Relaxed structures from a DFT study of the coincidence interface of Ru(0001) with N-terminated TiN(111)

They can include metastable forms and reference structures, such as a clean host or a free molecule. Learned potentials proposed many of the starting structures, and made any amorphous part.

A slab (N52Ru64Ti39), relaxed in r2SCAN with the first 26 atoms held:
155
Lattice="10.8172 0 0 -5.4086 9.368 0 0 0 28.1765" pbc="T T F"
Ti 4.572 0.242 20.955
Ti 7.484 0.963 20.955
Ti -0.421 1.683 20.955
Ti 2.492 2.404 20.955
Ti 5.404 3.125 20.955
Ti 8.316 3.845 20.955
Ti 0.411 4.566 20.955
Ti 3.324 5.286 20.955
Ti 6.236 6.007 20.955
Ti -1.669 6.728 20.955
Ti 1.243 7.448 20.955
Ti 4.156 8.169 20.955
Ti -3.749 8.89 20.955
N 10.813 0.002 22.176
N 2.908 0.723 22.176
N 5.82 1.443 22.176
N 8.732 2.164 22.176
N 0.827 2.884 22.176
N 3.74 3.605 22.176
N 6.652 4.326 22.176
N -1.253 5.046 22.176
N 1.66 5.767 22.176
N 4.572 6.487 22.176
N -3.333 7.208 22.176
N -0.421 7.929 22.176
N 2.492 8.649 22.176
Ru 0.2 2.285 6.779
Ru 2.907 2.286 6.77
Ru 5.615 2.286 6.779
Ru 8.321 2.276 6.775
Ru -1.144 4.634 6.775
Ru 1.554 4.629 6.783
Ru 4.256 4.628 6.785
Ru 6.955 4.626 6.775
Ru -2.501 6.964 6.779
Ru 0.207 6.97 6.785
Ru 2.908 6.968 6.805
Ru 5.61 6.965 6.783
Ru -3.855 9.308 6.77
Ru -1.146 9.309 6.77
Ru 1.559 9.309 6.783
Ru 4.26 9.306 6.785
Ru 0.198 0.718 8.831
Ru 2.908 0.723 8.82
Ru 5.612 0.726 8.833
Ru 8.306 0.727 8.847
Ru -1.154 3.06 8.823
Ru 1.553 3.063 8.833
Ru 4.258 3.072 8.831
Ru 6.962 3.072 8.823
Ru -2.494 5.405 8.823
Ru 0.205 5.396 8.847
Ru 5.621 5.413 8.847
Ru -3.85 7.747 8.833
Ru -1.142 7.746 8.831
Ru 2.909 5.403 8.854
Ru 1.552 7.75 8.854
Ru 4.262 7.751 8.854
Ru 2.9 2.278 10.944
Ru -3.844 9.306 10.944
Ru -1.15 9.32 10.944
Ru 0.193 2.283 10.953
Ru 5.617 2.294 10.953
Ru 8.307 2.284 10.972
Ru -1.145 4.618 10.972
Ru 1.55 4.627 10.986
Ru 4.273 4.636 10.983
Ru 6.969 4.633 10.972
Ru -2.495 6.959 10.953
Ru 0.206 6.951 10.983
Ru 2.908 6.968 10.991
Ru 5.614 6.963 10.986
Ru 1.559 9.314 10.986
Ru 4.244 9.316 10.983
Ru 0.215 0.639 13.022
Ru 2.908 0.723 13.004
Ru 5.609 0.803 13.031
Ru 1.487 3.021 13.031
Ru 4.182 3.096 13.022
Ru -3.781 7.711 13.031
Ru -1.083 7.8 13.022
Ru -1.156 3 13.06
Ru 6.912 3.103 13.06
Ru -2.442 5.433 13.06
Ru 2.849 5.407 13.055
Ru 4.289 7.697 13.055
Ru 1.585 7.799 13.055
Ru 8.338 0.71 13.178
Ru 0.203 5.432 13.178
Ru 5.59 5.394 13.178
N 8.729 2.16 14.764
N 6.65 4.331 14.764
N -1.247 5.045 14.764
N 1.616 5.732 14.792
N 4.624 6.467 14.792
N 2.483 8.705 14.792
N 0.004 0.057 14.946
N 5.831 1.428 14.94
N 0.835 2.902 14.94
N 3.783 3.57 14.946
N -3.352 7.206 14.94
N -0.472 7.909 14.946
N 2.908 0.723 14.999
Ti 2.908 6.968 15.724
Ti 2.117 4.07 15.847
Ti 5.812 7.732 15.847
Ti 0.793 9.101 15.847
Ti 9.137 0.508 15.896
Ti 1.251 1.235 15.884
Ti 4.18 1.901 15.884
Ti 7.059 2.654 15.901
Ti -0.84 3.352 15.901
Ti 5.016 4.803 15.896
Ti -2.904 5.53 15.901
Ti -0.022 6.225 15.896
Ti -2.117 8.399 15.884
N 4.577 0.239 17.223
N 7.491 0.964 17.185
N -0.429 1.686 17.2
N 2.492 2.41 17.223
N 5.411 3.131 17.2
N 8.316 3.845 17.173
N 0.407 4.571 17.185
N 3.321 5.297 17.157
N 6.234 6 17.185
N -1.667 6.719 17.2
N 1.254 7.445 17.157
N 4.148 8.162 17.157
N -3.754 8.887 17.223
Ti 10.807 0.009 18.408
Ti 2.908 0.723 18.421
Ti 5.838 1.443 18.409
Ti 8.734 2.177 18.404
Ti 0.819 2.9 18.409
Ti 3.749 3.606 18.408
Ti 6.663 4.317 18.404
Ti -1.265 5.041 18.404
Ti 1.661 5.767 18.383
Ti 4.571 6.489 18.383
Ti -3.342 7.193 18.409
Ti -0.424 7.92 18.408
Ti 2.491 8.648 18.383
N 9.145 0.475 19.568
N 1.242 1.201 19.576
N 4.155 1.926 19.576
N 7.067 2.643 19.58
N -0.835 3.364 19.58
N 2.078 4.091 19.568
N 4.984 4.813 19.568
N -2.917 5.529 19.58
N 0.003 6.248 19.568
N 2.908 6.968 19.553
N 5.814 7.688 19.568
N -2.083 8.408 19.576
N 0.831 9.125 19.568

A periodic cell (N52Ru96Ti39), relaxed in r2SCAN with the first 42 atoms held:
187
Lattice="10.8172 0 0 -5.4086 9.368 0 0 0 21.232" pbc="T T T"
Ru 1.287 4.35 0.835
Ru -1.457 8.972 0.835
Ru 3.918 9.037 0.835
Ru 2.669 1.918 0.9
Ru 5.381 1.933 0.942
Ru -0.076 2.082 0.9
Ru -1.445 4.423 0.942
Ru 2.572 6.641 0.923
Ru 5.221 6.634 0.942
Ru -0.115 6.714 0.923
Ru -4.254 8.991 0.9
Ru 1.292 9.004 0.923
Ru 8.086 2.048 0.954
Ru 3.968 4.235 0.954
Ru 6.658 4.33 0.955
Ru -2.897 6.708 0.954
Ti 9.143 0.447 19.294
Ti 7.047 2.635 19.329
Ti 2.053 4.12 19.294
Ti 4.995 4.84 19.329
Ti -2.886 5.515 19.329
Ti -0.005 6.266 19.287
Ti 2.904 6.96 19.287
Ti -2.039 8.423 19.294
Ti 0.849 9.133 19.287
Ti 1.249 1.208 19.419
Ti 4.147 1.973 19.374
Ti -0.862 3.334 19.374
Ti 5.872 7.684 19.374
N 6.658 4.33 20.195
N 5.812 1.442 20.259
N 8.688 2.13 20.257
N 3.738 3.673 20.257
N -1.235 5.042 20.259
N 4.58 6.507 20.259
N -3.269 7.188 20.257
N 2.964 0.699 20.414
N 0.833 2.946 20.414
N 1.652 5.78 20.407
N -0.4 7.94 20.407
N 2.496 8.638 20.407
N 5.36 9.345 20.414
Ru -0.106 0.437 2.971
Ru 2.595 0.418 2.971
Ru 5.295 0.415 2.984
Ru 8.014 0.43 2.974
Ru -1.439 2.776 3.001
Ru 1.26 2.767 2.971
Ru 3.952 2.751 3.001
Ru 6.663 2.773 3.011
Ru -2.813 5.113 3.011
Ru -0.086 5.107 2.984
Ru 2.602 5.106 2.974
Ru 5.307 5.104 3.011
Ru -4.173 7.463 3.001
Ru -1.46 7.455 2.974
Ru 1.249 7.453 2.971
Ru 3.949 7.469 2.984
Ru -0.099 1.993 5.119
Ru 2.604 1.983 5.119
Ru 5.315 1.983 5.121
Ru 8.011 1.993 5.117
Ru -1.455 4.341 5.121
Ru 1.256 4.332 5.104
Ru 3.958 4.327 5.117
Ru 6.658 4.33 5.126
Ru -2.812 6.67 5.117
Ru -0.105 6.673 5.105
Ru 2.603 6.67 5.105
Ru 5.297 6.667 5.121
Ru -4.165 9.015 5.119
Ru -1.457 9.008 5.104
Ru 1.251 9.016 5.105
Ru 3.949 9.019 5.104
Ru -0.1 0.422 7.259
Ru 2.604 0.432 7.259
Ru 5.302 0.429 7.281
Ru 8.008 0.425 7.275
Ru -1.455 2.763 7.261
Ru 1.244 2.768 7.259
Ru 3.949 2.772 7.261
Ru 6.65 2.774 7.272
Ru -2.807 5.102 7.272
Ru -0.102 5.106 7.281
Ru 2.601 5.114 7.275
Ru 5.314 5.115 7.272
Ru -4.153 7.455 7.261
Ru -1.452 7.452 7.275
Ru 1.249 7.453 7.272
Ru 3.957 7.455 7.281
Ru -0.106 1.981 9.373
Ru 2.597 1.995 9.373
Ru 5.306 1.999 9.415
Ru 7.985 1.999 9.399
Ru -1.464 4.325 9.415
Ru 1.256 4.327 9.382
Ru 3.976 4.347 9.399
Ru 6.658 4.33 9.444
Ru -2.804 6.644 9.399
Ru -0.09 6.668 9.412
Ru 2.599 6.685 9.412
Ru 5.315 6.667 9.415
Ru -4.151 9.015 9.373
Ru -1.461 9.01 9.382
Ru 1.239 9.005 9.412
Ru 3.954 9.022 9.382
Ru -0.072 0.377 11.423
Ru 7.999 0.376 11.449
Ru 2.629 0.479 11.423
Ru -1.498 2.665 11.449
Ru 1.191 2.767 11.423
Ru 3.886 2.858 11.449
Ru 2.563 5.146 11.449
Ru -4.048 7.467 11.449
Ru -1.405 7.468 11.449
Ru 5.293 0.461 11.468
Ru -0.126 5.083 11.468
Ru 3.99 7.447 11.468
Ru 1.249 7.453 11.501
Ru 6.583 2.723 11.556
Ru -2.729 5.069 11.556
Ru 5.303 5.199 11.556
N 6.658 4.33 13.061
N 5.853 1.424 13.241
N -1.239 5.086 13.241
N 1.647 5.791 13.229
N 4.544 6.481 13.241
N -0.389 7.94 13.229
N 2.49 8.628 13.229
N 8.776 2.171 13.343
N 3.73 3.576 13.343
N -3.348 7.243 13.343
N 10.784 0.022 13.394
N 2.918 0.689 13.394
N 0.864 2.911 13.394
Ti 4.602 0.229 14.311
Ti 7.529 0.955 14.293
Ti -0.394 1.716 14.273
Ti 2.512 2.377 14.273
Ti 5.421 3.092 14.254
Ti 8.349 3.878 14.254
Ti 0.421 4.6 14.311
Ti 3.3 5.263 14.293
Ti 6.204 6.021 14.254
Ti -1.672 6.772 14.293
Ti 1.249 7.453 14.339
Ti 4.134 8.162 14.311
Ti -3.778 8.898 14.273
N 9.155 0.477 15.617
N 4.171 1.934 15.607
N 7.07 2.656 15.568
N -0.841 3.374 15.607
N 2.073 4.094 15.617
N 5.002 4.81 15.568
N -2.915 5.524 15.568
N -0.004 6.253 15.59
N 2.915 6.967 15.59
N 5.827 7.682 15.607
N -2.071 8.419 15.617
N 0.837 9.138 15.59
N 1.249 1.208 15.659
Ti 2.922 0.729 16.835
Ti 5.824 1.43 16.799
Ti 8.729 2.165 16.799
Ti 0.828 2.895 16.835
Ti 3.747 3.619 16.799
Ti 6.658 4.33 16.764
Ti -1.231 5.058 16.799
Ti 1.671 5.796 16.804
Ti 4.564 6.502 16.799
Ti -3.319 7.206 16.799
Ti -0.396 7.916 16.804
Ti 2.474 8.646 16.804
Ti 5.408 9.366 16.835
N 4.581 0.247 18.016
N 7.495 0.963 18.001
N -0.403 1.687 18.046
N 2.491 2.399 18.046
N 5.407 3.127 17.972
N 8.325 3.848 17.972
N 0.416 4.573 18.016
N 3.323 5.289 18.001
N 6.242 6.015 17.972
N -1.661 6.739 18.001
N 1.249 7.453 18.027
N 4.16 8.171 18.016
N -3.748 8.905 18.046

A periodic cell (N52Ru95Ti39), relaxed in r2SCAN with the first 42 atoms held:
186
Lattice="10.8172 0 0 -5.4086 9.368 0 0 0 21.232" pbc="T T T"
Ru 1.287 4.35 0.835
Ru -1.457 8.971 0.835
Ru 3.917 9.037 0.835
Ru 2.669 1.918 0.9
Ru 5.381 1.933 0.942
Ru -0.076 2.082 0.9
Ru -1.445 4.423 0.942
Ru 2.571 6.641 0.923
Ru 5.22 6.634 0.942
Ru -0.116 6.714 0.923
Ru -4.254 8.991 0.9
Ru 1.291 9.004 0.923
Ru 8.085 2.048 0.954
Ru 3.967 4.235 0.954
Ru 6.658 4.33 0.955
Ru -2.897 6.708 0.954
Ti 9.142 0.447 19.294
Ti 7.047 2.635 19.329
Ti 2.053 4.12 19.294
Ti 4.995 4.84 19.329
Ti -2.886 5.515 19.329
Ti -0.006 6.266 19.287
Ti 2.904 6.96 19.287
Ti -2.039 8.423 19.294
Ti 0.849 9.133 19.287
Ti 1.249 1.207 19.419
Ti 4.146 1.973 19.374
Ti -0.863 3.334 19.374
Ti 5.872 7.684 19.374
N 6.658 4.33 20.195
N 5.812 1.442 20.259
N 8.687 2.13 20.257
N 3.737 3.673 20.257
N -1.236 5.042 20.259
N 4.58 6.506 20.259
N -3.269 7.188 20.257
N 2.963 0.699 20.414
N 0.832 2.946 20.414
N 1.652 5.78 20.407
N -0.401 7.94 20.407
N 2.496 8.638 20.407
N 5.36 9.345 20.414
Ru -0.096 0.438 2.971
Ru 2.605 0.417 2.97
Ru 5.308 0.414 2.984
Ru 8.024 0.429 2.974
Ru -1.427 2.778 3
Ru 1.27 2.767 2.974
Ru 3.963 2.753 3
Ru 6.674 2.774 3.018
Ru -2.803 5.112 3.011
Ru -0.077 5.106 2.988
Ru 2.615 5.105 2.978
Ru 5.316 5.102 3.012
Ru -4.162 7.462 3.002
Ru -1.449 7.453 2.977
Ru 1.26 7.454 2.974
Ru 3.958 7.467 2.987
Ru -0.075 1.993 5.122
Ru 2.628 1.982 5.119
Ru 5.338 1.983 5.12
Ru 8.037 1.995 5.121
Ru -1.433 4.338 5.139
Ru 1.279 4.33 5.109
Ru 3.984 4.323 5.137
Ru 6.682 4.327 5.132
Ru -2.788 6.67 5.121
Ru -0.081 6.672 5.109
Ru 2.626 6.668 5.111
Ru 5.322 6.664 5.122
Ru -4.141 9.013 5.117
Ru -1.434 9.006 5.104
Ru 1.276 9.016 5.12
Ru 3.975 9.017 5.104
Ru -0.059 0.417 7.263
Ru 2.643 0.433 7.263
Ru 5.346 0.429 7.284
Ru 8.051 0.423 7.276
Ru -1.417 2.762 7.275
Ru 1.285 2.769 7.262
Ru 3.994 2.767 7.271
Ru 6.695 2.769 7.286
Ru -2.77 5.105 7.283
Ru -0.062 5.108 7.294
Ru 2.644 5.112 7.287
Ru 5.36 5.109 7.292
Ru 3.997 7.449 7.283
Ru -4.111 7.453 7.266
Ru -1.409 7.452 7.275
Ru 1.29 7.455 7.284
Ru -0.046 1.979 9.37
Ru 2.65 1.993 9.372
Ru 5.387 2.004 9.406
Ru 8.037 2.008 9.404
Ru -1.416 4.332 9.437
Ru 1.306 4.333 9.392
Ru 4.035 4.33 9.42
Ru 6.712 4.288 9.445
Ru -2.744 6.655 9.403
Ru -0.033 6.671 9.42
Ru 2.65 6.677 9.418
Ru 5.372 6.662 9.41
Ru -4.094 9.013 9.373
Ru -1.408 9.014 9.374
Ru 1.308 9.022 9.438
Ru 4.014 9.013 9.379
Ru -0.025 0.37 11.422
Ru 2.688 0.483 11.423
Ru 1.24 2.766 11.414
Ru 4.063 7.413 11.448
Ru -3.995 7.46 11.445
Ru -1.321 7.514 11.448
Ru 8.104 0.35 11.49
Ru 5.371 0.501 11.474
Ru -1.419 2.686 11.452
Ru 3.939 2.835 11.475
Ru -0.054 5.099 11.506
Ru 2.637 5.136 11.465
Ru 1.329 7.46 11.503
Ru -2.683 5.1 11.571
Ru 5.394 5.159 11.56
N 6.642 4.404 13.105
N 5.761 1.417 13.243
N 8.67 2.135 13.238
N -1.277 5.075 13.226
N 1.594 5.787 13.204
N 2.426 8.63 13.242
N 3.673 3.607 13.31
N 4.496 6.495 13.255
N -0.444 7.924 13.272
N 10.75 0.033 13.394
N 2.87 0.698 13.401
N 0.815 2.913 13.376
N -3.399 7.252 13.363
Ti 5.393 3.105 14.161
Ti 8.244 3.86 14.193
Ti 4.552 0.221 14.301
Ti 7.445 0.981 14.278
Ti -0.461 1.732 14.255
Ti 2.464 2.387 14.274
Ti 0.367 4.599 14.323
Ti 3.255 5.275 14.315
Ti 6.15 6.029 14.252
Ti -1.727 6.758 14.286
Ti 1.21 7.45 14.344
Ti 4.088 8.18 14.296
Ti -3.822 8.91 14.281
N 7.033 2.663 15.547
N 9.111 0.487 15.604
N 4.139 1.941 15.601
N -0.882 3.369 15.586
N 2.04 4.093 15.612
N 4.967 4.818 15.561
N -2.947 5.525 15.573
N -0.039 6.25 15.592
N 2.882 6.975 15.591
N 5.788 7.699 15.622
N -2.111 8.415 15.631
N 0.794 9.14 15.589
N 1.213 1.214 15.652
Ti 6.626 4.333 16.746
Ti 10.785 0.011 16.833
Ti 2.893 0.731 16.835
Ti 5.79 1.438 16.788
Ti 8.712 2.168 16.789
Ti 0.812 2.895 16.831
Ti 3.725 3.621 16.793
Ti -1.256 5.045 16.795
Ti 1.642 5.792 16.807
Ti 4.531 6.517 16.8
Ti -3.348 7.212 16.808
Ti -0.427 7.912 16.802
Ti 2.446 8.652 16.799
N 4.563 0.249 18.012
N 7.475 0.969 17.993
N -0.425 1.693 18.042
N 2.476 2.4 18.045
N 5.388 3.129 17.968
N 8.302 3.849 17.966
N 0.398 4.572 18.017
N 3.307 5.29 17.999
N 6.221 6.016 17.971
N -1.682 6.735 17.999
N 1.233 7.455 18.025
N 4.141 8.178 18.016
N -3.766 8.906 18.045

A periodic cell (N52Ru95Ti39), relaxed in r2SCAN with the first 42 atoms held:
186
Lattice="10.8172 0 0 -5.4086 9.368 0 0 0 21.232" pbc="T T T"
Ru 1.287 4.349 0.835
Ru -1.458 8.97 0.835
Ru 3.917 9.036 0.835
Ru 2.668 1.917 0.9
Ru 5.38 1.932 0.942
Ru -0.076 2.081 0.9
Ru -1.446 4.421 0.942
Ru 2.571 6.639 0.923
Ru 5.22 6.633 0.942
Ru -0.116 6.712 0.923
Ru -4.255 8.99 0.9
Ru 1.291 9.003 0.923
Ru 8.085 2.047 0.954
Ru 3.967 4.234 0.954
Ru 6.657 4.329 0.955
Ru -2.898 6.707 0.954
Ti 9.142 0.446 19.294
Ti 7.047 2.634 19.329
Ti 2.052 4.119 19.294
Ti 4.995 4.839 19.329
Ti -2.887 5.514 19.329
Ti -0.006 6.265 19.287
Ti 2.904 6.959 19.287
Ti -2.04 8.422 19.294
Ti 0.848 9.131 19.287
Ti 1.249 1.206 19.419
Ti 4.146 1.972 19.374
Ti -0.863 3.333 19.374
Ti 5.871 7.682 19.374
N 6.657 4.329 20.195
N 5.811 1.441 20.259
N 8.687 2.129 20.257
N 3.737 3.671 20.257
N -1.236 5.04 20.259
N 4.579 6.505 20.259
N -3.269 7.187 20.257
N 2.963 0.698 20.414
N 0.832 2.945 20.414
N 1.651 5.779 20.407
N -0.401 7.939 20.407
N 2.495 8.637 20.407
N 5.36 9.344 20.414
Ru -0.109 0.434 2.975
Ru 2.596 0.417 2.975
Ru 5.293 0.411 2.985
Ru 8.014 0.428 2.974
Ru 3.95 2.749 3.003
Ru -1.439 2.775 3.003
Ru 1.259 2.768 2.975
Ru 6.662 2.772 3.013
Ru -2.814 5.112 3.013
Ru -0.085 5.106 2.985
Ru 2.6 5.104 2.974
Ru 5.306 5.103 3.013
Ru -4.175 7.463 3.003
Ru -1.46 7.455 2.974
Ru 1.249 7.452 2.98
Ru 3.947 7.469 2.985
Ru -0.101 1.992 5.125
Ru 2.604 1.982 5.125
Ru 5.315 1.981 5.124
Ru 8.01 1.992 5.12
Ru -1.456 4.34 5.124
Ru 1.256 4.334 5.123
Ru 3.957 4.326 5.12
Ru 6.657 4.329 5.125
Ru -2.813 6.669 5.12
Ru -0.105 6.672 5.113
Ru 2.6 6.669 5.113
Ru 5.295 6.665 5.124
Ru -4.166 9.013 5.125
Ru -1.455 9.004 5.123
Ru 1.25 9.013 5.113
Ru 3.945 9.017 5.123
Ru -0.103 0.421 7.267
Ru 2.604 0.429 7.267
Ru 5.303 0.427 7.292
Ru 8.001 0.422 7.288
Ru -1.455 2.763 7.263
Ru 1.244 2.769 7.267
Ru 3.948 2.769 7.263
Ru 6.647 2.773 7.275
Ru -2.807 5.098 7.275
Ru -0.104 5.107 7.292
Ru 2.602 5.119 7.288
Ru 5.314 5.116 7.275
Ru -1.449 7.446 7.288
Ru -4.156 7.455 7.263
Ru 1.249 7.452 7.309
Ru 3.955 7.452 7.292
Ru -0.107 1.98 9.372
Ru 2.596 1.993 9.372
Ru 5.303 1.998 9.427
Ru 7.982 2.006 9.394
Ru -1.465 4.321 9.427
Ru 1.255 4.334 9.394
Ru 3.983 4.343 9.394
Ru 6.657 4.329 9.448
Ru -2.811 6.638 9.394
Ru -0.065 6.678 9.431
Ru 2.575 6.701 9.431
Ru 5.316 6.667 9.427
Ru -4.152 9.014 9.372
Ru -1.455 9.005 9.394
Ru 1.235 8.975 9.431
Ru 3.946 9.016 9.394
Ru -0.064 0.381 11.424
Ru 2.62 0.482 11.424
Ru -1.502 2.651 11.443
Ru 1.19 2.756 11.424
Ru 3.874 2.866 11.443
Ru -4.036 7.47 11.443
Ru 7.986 0.364 11.463
Ru 5.28 0.456 11.506
Ru -0.118 5.073 11.506
Ru 2.559 5.161 11.463
Ru -1.391 7.462 11.463
Ru 3.991 7.458 11.506
Ru 6.589 2.715 11.557
Ru -2.728 5.076 11.557
Ru 5.294 5.195 11.557
N 6.657 4.329 13.063
N 5.859 1.436 13.241
N -1.256 5.084 13.241
N 1.633 5.748 13.199
N 4.551 6.467 13.241
N -0.42 7.971 13.199
N 2.532 8.637 13.199
N 8.776 2.168 13.342
N 3.727 3.574 13.342
N -3.348 7.244 13.342
N 10.793 0.022 13.394
N 2.91 0.696 13.394
N 0.86 2.9 13.394
Ti 1.249 7.452 14.181
Ti 4.595 0.235 14.312
Ti 7.532 0.955 14.292
Ti -0.396 1.71 14.278
Ti 2.507 2.379 14.278
Ti 5.417 3.099 14.253
Ti 8.343 3.87 14.253
Ti 0.416 4.59 14.312
Ti 3.297 5.258 14.292
Ti 6.212 6.019 14.253
Ti -1.676 6.774 14.292
Ti 4.143 8.161 14.312
Ti -3.774 8.898 14.278
N 9.157 0.475 15.614
N 4.171 1.934 15.608
N 7.068 2.651 15.567
N -0.843 3.374 15.608
N 2.07 4.091 15.614
N 4.999 4.812 15.567
N -2.913 5.523 15.567
N 0.001 6.26 15.561
N 2.904 6.967 15.561
N 5.826 7.679 15.608
N -2.072 8.421 15.614
N 0.841 9.128 15.561
N 1.249 1.206 15.666
Ti 2.923 0.727 16.838
Ti 5.824 1.434 16.799
Ti 8.731 2.162 16.8
Ti 0.826 2.896 16.838
Ti 3.744 3.617 16.8
Ti 6.657 4.329 16.759
Ti -1.237 5.055 16.799
Ti 1.667 5.805 16.783
Ti 4.567 6.498 16.799
Ti -3.32 7.208 16.8
Ti -0.387 7.913 16.783
Ti 2.466 8.637 16.783
Ti 5.405 9.364 16.838
N 4.582 0.244 18.012
N 7.493 0.958 17.996
N -0.405 1.685 18.047
N 2.49 2.399 18.047
N 5.406 3.125 17.973
N 8.325 3.848 17.973
N 0.415 4.575 18.012
N 3.32 5.29 17.996
N 6.24 6.014 17.973
N -1.659 6.739 17.996
N 1.249 7.452 18.019
N 4.157 8.168 18.012
N -3.748 8.903 18.047

A periodic cell (N52Ru95Ti39), relaxed in r2SCAN with the first 42 atoms held:
186
Lattice="10.8172 0 0 -5.4086 9.368 0 0 0 21.232" pbc="T T T"
Ru 1.287 4.35 0.835
Ru -1.457 8.971 0.835
Ru 3.917 9.037 0.835
Ru 2.669 1.918 0.9
Ru 5.381 1.933 0.942
Ru -0.076 2.082 0.9
Ru -1.445 4.423 0.942
Ru 2.571 6.641 0.923
Ru 5.22 6.634 0.942
Ru -0.116 6.714 0.923
Ru -4.254 8.991 0.9
Ru 1.291 9.004 0.923
Ru 8.085 2.048 0.954
Ru 3.967 4.235 0.954
Ru 6.658 4.33 0.955
Ru -2.897 6.708 0.954
Ti 9.142 0.447 19.294
Ti 7.047 2.635 19.329
Ti 2.053 4.12 19.294
Ti 4.995 4.84 19.329
Ti -2.886 5.515 19.329
Ti -0.006 6.266 19.287
Ti 2.904 6.96 19.287
Ti -2.039 8.423 19.294
Ti 0.849 9.133 19.287
Ti 1.249 1.207 19.419
Ti 4.146 1.973 19.374
Ti -0.863 3.334 19.374
Ti 5.872 7.684 19.374
N 6.658 4.33 20.195
N 5.812 1.442 20.259
N 8.687 2.13 20.257
N 3.737 3.673 20.257
N -1.236 5.042 20.259
N 4.58 6.506 20.259
N -3.269 7.188 20.257
N 2.963 0.699 20.414
N 0.832 2.946 20.414
N 1.652 5.78 20.407
N -0.401 7.94 20.407
N 2.496 8.638 20.407
N 5.36 9.345 20.414
Ru -0.11 0.446 2.972
Ru 2.592 0.426 2.974
Ru 5.294 0.423 2.985
Ru 8.011 0.437 2.985
Ru -1.44 2.781 3.001
Ru 1.255 2.774 2.974
Ru 3.952 2.757 3.005
Ru 6.66 2.779 3.012
Ru -2.816 5.119 3.012
Ru -0.088 5.114 2.987
Ru 2.601 5.115 2.978
Ru 5.304 5.111 3.014
Ru -4.176 7.471 3.002
Ru -1.462 7.462 2.974
Ru 1.249 7.459 2.972
Ru 3.944 7.475 2.985
Ru -0.106 2.008 5.138
Ru 2.6 1.998 5.122
Ru 5.314 1.998 5.142
Ru 8.008 2.007 5.126
Ru 1.252 4.348 5.113
Ru 3.954 4.344 5.124
Ru 6.653 4.345 5.129
Ru -1.459 4.355 5.122
Ru -2.817 6.685 5.116
Ru -0.109 6.689 5.107
Ru 2.599 6.691 5.127
Ru 5.292 6.682 5.122
Ru -4.17 9.03 5.121
Ru -1.46 9.023 5.106
Ru 1.249 9.033 5.113
Ru 3.944 9.035 5.113
Ru -0.11 0.444 7.27
Ru 2.598 0.458 7.259
Ru 5.303 0.454 7.295
Ru 8.001 0.453 7.31
Ru -1.469 2.788 7.275
Ru 1.237 2.794 7.267
Ru 3.941 2.8 7.269
Ru 6.65 2.8 7.289
Ru -2.815 5.129 7.274
Ru -0.107 5.133 7.28
Ru 2.593 5.146 7.282
Ru 5.305 5.144 7.281
Ru -4.161 7.48 7.265
Ru -1.456 7.478 7.275
Ru 1.245 7.487 7.291
Ru 3.95 7.485 7.298
Ru -0.116 2.008 9.379
Ru 2.587 2.03 9.369
Ru 5.3 2.041 9.425
Ru 7.97 1.993 9.443
Ru -1.471 4.37 9.405
Ru 1.246 4.361 9.382
Ru 3.96 4.388 9.397
Ru 6.645 4.37 9.443
Ru -2.811 6.677 9.394
Ru -0.095 6.703 9.413
Ru 2.583 6.748 9.444
Ru 5.302 6.706 9.427
Ru -4.147 9.043 9.373
Ru -1.471 9.04 9.371
Ru 1.27 9.065 9.435
Ru 3.921 9.068 9.413
Ru -0.056 0.401 11.421
Ru 2.638 0.51 11.411
Ru -1.501 2.696 11.448
Ru 1.186 2.797 11.421
Ru 3.861 2.915 11.444
Ru -4.045 7.492 11.45
Ru -1.4 7.514 11.437
Ru 5.287 0.511 11.457
Ru -2.757 5.1 11.537
Ru -0.148 5.104 11.459
Ru 2.527 5.186 11.453
Ru 3.957 7.501 11.515
Ru 6.536 2.814 11.596
Ru 5.266 5.252 11.552
Ru 1.245 7.562 11.599
N 6.641 4.335 13.089
N 5.869 1.396 13.214
N -1.236 5.071 13.24
N 4.544 6.453 13.243
N -0.369 7.907 13.212
N 2.496 8.526 13.163
N 8.756 2.144 13.283
N 1.672 5.748 13.262
N -3.353 7.227 13.342
N 2.924 0.672 13.392
N 0.862 2.885 13.392
N 3.744 3.545 13.364
N 5.37 9.363 13.369
Ti 7.543 0.879 14.178
Ti -0.412 1.687 14.246
Ti 8.351 3.858 14.238
Ti 4.605 0.208 14.308
Ti 2.51 2.356 14.274
Ti 5.435 3.061 14.261
Ti 0.425 4.577 14.303
Ti 3.314 5.23 14.3
Ti 6.209 6.002 14.274
Ti -1.672 6.752 14.283
Ti 4.121 8.134 14.302
Ti -3.781 8.886 14.264
Ti 1.257 7.407 14.356
N 7.077 2.633 15.549
N 9.146 0.457 15.586
N 4.178 1.912 15.605
N -0.845 3.351 15.594
N 2.074 4.07 15.625
N 5.007 4.79 15.579
N -2.914 5.507 15.563
N -0.003 6.229 15.593
N 2.92 6.94 15.6
N 5.821 7.669 15.603
N -2.065 8.401 15.609
N 0.851 9.116 15.566
N 1.246 1.189 15.651
Ti 2.927 0.713 16.83
Ti 5.838 1.407 16.785
Ti 8.721 2.143 16.776
Ti 0.822 2.872 16.833
Ti 3.755 3.597 16.801
Ti 6.662 4.317 16.765
Ti -1.231 5.042 16.792
Ti 1.673 5.772 16.809
Ti 4.566 6.491 16.808
Ti -3.313 7.197 16.793
Ti -0.394 7.9 16.8
Ti 2.475 8.636 16.791
Ti 5.411 9.35 16.829
N 4.584 0.236 18.011
N 7.498 0.952 17.995
N -0.405 1.677 18.04
N 2.491 2.387 18.044
N 5.412 3.114 17.97
N 8.326 3.834 17.967
N 0.415 4.561 18.015
N 3.326 5.278 18.002
N 6.245 6.005 17.971
N -1.661 6.729 17.999
N 1.251 7.445 18.023
N 4.161 8.164 18.014
N -3.748 8.896 18.043
